Relaxed point defects in NiSi5P4 (I-4)

Each is one defect in a periodic cell, named by the atoms that it adds and removes. Nearby atoms may have rearranged, and its site needn't be the most stable one. Unless it was free, the lattice is the bulk crystal's, which may come from another functional.

One interstitial H atom (HNi5P20Si25, charge +1), loosely relaxed in r2SCAN+rVV10:
51
Lattice="0 8.2432 -5.229 8.2432 0 -5.229 -4.1216 -4.1216 -7.8435" pbc="T T T"
Si 3.262 1.636 -15.594
P 1.532 0.793 -14.4
P 4.92 2.569 -14.354
Si 0.007 4.115 -14.382
Si 2.444 -0.858 -13.168
Ni 4.119 4.118 -13.075
Ni 4.086 -4.006 -13.022
Si 0.873 2.445 -12.99
H 3.571 -2.906 -12.256
P 0.809 -1.56 -11.756
Si 4.127 -0.013 -11.776
P 2.578 3.321 -11.783
P -2.489 4.9 -11.753
P 5.646 4.908 -11.779
P -0.777 1.527 -11.733
Si 1.664 -3.27 -10.532
Ni 0.015 -0.018 -10.457
Si -1.641 3.222 -10.502
Si 6.566 3.249 -10.544
Si 1.659 4.984 -10.535
Si 4.997 -1.686 -10.381
Si 3.247 1.66 -10.392
Si 4.953 6.555 -10.384
P -1.535 -0.799 -9.173
P 1.547 0.792 -9.166
P 3.328 -2.591 -9.139
P 4.906 2.58 -9.142
Si 0.013 4.133 -9.121
P 3.303 5.66 -9.114
P 6.658 7.385 -9.145
Si 5.764 0.848 -7.968
Si 2.457 -0.871 -7.935
Si -2.451 0.859 -7.922
Si 2.449 7.401 -7.925
Si -0.832 -2.441 -7.787
Si 0.872 2.443 -7.758
Ni 4.117 4.122 -7.842
Si -0.896 5.804 -7.751
P 7.426 1.582 -6.61
P 2.569 3.347 -6.554
P 0.81 -1.54 -6.52
Si 4.121 0.005 -6.549
P -0.799 1.54 -6.519
P 0.78 6.739 -6.494
Si 1.666 5.005 -5.28
Ni 0.004 0.003 -5.233
Si 3.259 1.685 -5.17
P -1.538 -0.809 -3.959
P 1.553 0.795 -3.961
Si -0.004 4.114 -3.931
Si 0.905 2.452 -2.572

One interstitial H atom (HNi10P40Si50, charge -1), relaxed in r2SCAN+rVV10:
101
Lattice="-8.2432 -8.2432 -5.229 -12.3648 4.1216 -2.6145 8.2432 0 -10.458" pbc="T T T"
P -10.828 -3.325 -17.017
Si -9.917 -4.99 -15.779
Si -6.565 -3.257 -15.773
Ni -8.25 -0.008 -15.683
Si -5.007 -6.587 -15.596
P -3.327 -5.685 -14.372
Si -8.245 -4.127 -14.413
P -4.915 -2.583 -14.361
P -9.779 -0.832 -14.365
P -6.701 0.786 -14.397
Si -2.445 -7.377 -13.148
Ni -12.386 -4.128 -13.078
Ni -4.099 -4.13 -13.08
Si -5.788 -0.868 -13.146
Si -2.44 0.867 -13.15
Ni -4.129 4.109 -13.073
Si 0.886 -5.787 -12.988
Si -0.859 -2.457 -12.989
Si -7.421 -5.719 -12.936
Si -9.063 -2.518 -12.945
P -0.797 -6.695 -11.754
P -5.627 -4.95 -11.785
P -13.913 -4.933 -11.773
H -8.223 -4.144 -11.758
P -10.844 -3.314 -11.795
P -2.57 -3.327 -11.779
Si -4.11 -0.008 -11.767
P -5.671 3.31 -11.778
P -7.433 -1.522 -11.739
P 0.797 -1.546 -11.743
P -0.792 1.543 -11.747
Si -9.83 -4.947 -10.599
Si -6.647 -3.313 -10.596
Si -1.668 -4.992 -10.533
Si -14.808 -3.252 -10.531
Si 1.684 -3.262 -10.546
Ni -8.243 0.015 -10.452
Ni 0.009 0.004 -10.453
Si -4.972 -6.587 -10.377
Si -11.499 -1.674 -10.384
Si -3.261 -1.682 -10.371
Si 4.988 -1.672 -10.388
Si -4.986 1.663 -10.376
P -6.698 -7.458 -9.172
P -11.53 -5.66 -9.178
Si 0.008 -4.122 -9.153
P -4.952 -2.593 -9.173
P -9.783 -0.811 -9.166
P -1.541 -0.807 -9.176
P -6.692 0.786 -9.16
P -3.322 -5.67 -9.131
Si -16.483 -4.128 -9.149
Si -8.24 -4.13 -9.111
P -13.159 -2.583 -9.128
P 3.32 -2.571 -9.136
P 1.532 0.827 -9.128
P -3.326 2.571 -9.134
Ni -12.362 -4.141 -7.853
Si -14.039 -0.871 -7.925
Si -5.786 -0.894 -7.931
Si 2.446 -0.856 -7.932
Si -10.689 0.86 -7.923
Si -2.449 0.854 -7.925
Si -7.371 -5.803 -7.756
Ni -4.124 -4.119 -7.849
Si -17.353 -2.45 -7.762
Si -0.866 -2.455 -7.768
Si -7.368 2.441 -7.765
Si -9.111 -2.46 -7.745
P -13.903 -4.934 -6.554
P -5.665 -4.924 -6.555
P -10.827 -3.338 -6.554
P -2.577 -3.329 -6.557
P -9.048 -6.709 -6.523
P 0.803 -1.561 -6.526
P -15.688 -1.548 -6.517
P -7.443 -1.547 -6.519
Si -12.367 -0.007 -6.539
Si -4.128 -0.015 -6.545
Si 4.126 -0.019 -6.537
P -9.04 1.537 -6.521
P -0.813 1.504 -6.518
Si -9.917 -5.001 -5.306
Si -6.566 -3.252 -5.303
Si -9.912 3.248 -5.308
Si -11.494 -1.677 -5.154
Si -3.251 -1.674 -5.154
Ni -8.242 -0.004 -5.224
Ni -0.001 -0.032 -5.224
Si -13.236 1.664 -5.146
Si -4.968 1.667 -5.144
Si -8.24 -4.132 -3.923
P -4.917 -2.578 -3.902
P -9.786 -0.81 -3.936
P -1.551 -0.808 -3.929
P -6.688 0.792 -3.942
P -11.568 2.569 -3.908
Si -5.794 -0.872 -2.688
Si -2.457 0.886 -2.706
Si -7.366 2.443 -2.541
Si -4.121 0.004 -1.311
